Relaxed structures: In0.4375Al0.25Ga0.3125P/In0.4375Ga0.5625As on GaAs(001)

Each layer is strained to the substrate's lattice, and an alloy is one quasirandom cell.

A superlattice of the two layers (Al6As24Ga20In22P24), relaxed in r2SCAN:
96
Lattice="7.9917 0 0 0 7.9917 0 0 0 34.9306" pbc="T T T"
Ga 0 4.036 0.607
In 0.005 7.956 0.648
Al 3.988 4.03 0.699
In 3.981 7.951 0.708
P 6.021 4.028 1.945
P 1.961 4.095 1.999
P 1.974 7.899 2.221
P 6.008 7.982 2.165
In 1.966 2.057 3.55
Al 1.967 5.943 3.522
In 6.032 2.066 3.557
In 6.028 5.941 3.598
P 3.87 5.871 4.919
P 3.997 2.106 5.036
P 0.131 5.972 5.03
P 0.006 1.998 5.145
Al 0.035 4.018 6.382
Al 3.96 4.026 6.374
Ga 0.046 7.947 6.403
In 3.963 7.95 6.374
P 5.997 4.104 7.611
P 1.994 3.994 7.724
P 6.096 7.882 7.751
P 1.908 0 7.864
In 6.021 2.047 9.1
Ga 1.975 2.051 9.11
Ga 1.979 5.941 9.099
Ga 6.025 5.939 9.089
P 0.009 5.884 10.439
P 4 5.895 10.367
P 0.114 2.108 10.546
P 3.888 2.095 10.474
Al 3.967 4.029 11.828
In 3.957 7.957 11.83
Ga 0.048 4.032 11.908
In 0.053 7.959 11.899
P 5.97 3.995 13.116
P 5.971 0.017 13.298
P 2.045 4.12 13.26
P 2.038 7.883 13.446
In 5.948 5.954 14.718
In 2.047 2.049 14.759
In 5.94 2.054 14.75
Al 2.045 5.958 14.785
P 0.079 5.96 16.072
P 7.985 2.023 16.19
P 3.926 5.978 16.266
P 3.996 2.01 16.381
Ga 3.991 4.027 17.642
Ga 3.992 7.959 17.647
In 7.982 7.951 17.612
In 7.982 4.03 17.676
As 2.104 4.077 19.141
As 2.076 7.908 19.139
As 5.875 4.013 19.179
As 5.904 7.98 19.179
Ga 5.932 2.01 20.587
Ga 2.049 5.985 20.611
Ga 5.942 5.987 20.6
In 2.037 2.004 20.662
As 7.986 5.919 21.948
As 7.858 2.091 22.065
As 4.002 5.997 22.082
As 4.114 1.991 22.196
Ga 4.026 4.03 23.532
Ga 7.94 4.044 23.516
Ga 4.04 7.954 23.54
In 7.949 7.963 23.545
As 1.997 4 24.874
As 2.109 0.005 24.97
As 5.971 4.103 25.002
As 5.881 7.892 25.097
In 2.078 2.026 26.563
In 5.932 2.023 26.568
In 2.063 5.973 26.562
Ga 5.93 5.977 26.563
As 7.886 6.003 27.959
As 0.01 1.982 28.079
As 4.106 5.979 28.191
As 4.007 2.001 28.314
In 7.944 4.031 29.612
Ga 4.043 4.026 29.661
In 7.947 7.948 29.658
Ga 4.043 7.951 29.677
As 2.081 4.106 31.061
As 2.089 7.872 31.122
As 5.91 3.987 31.214
As 5.905 0.007 31.271
In 2.03 2.021 32.576
Ga 2.039 5.956 32.608
Ga 5.954 5.964 32.635
Ga 5.945 2.028 32.679
As 0.009 5.913 33.977
As 7.926 2.081 34.091
As 3.987 5.895 34.07
As 4.046 2.089 34.185
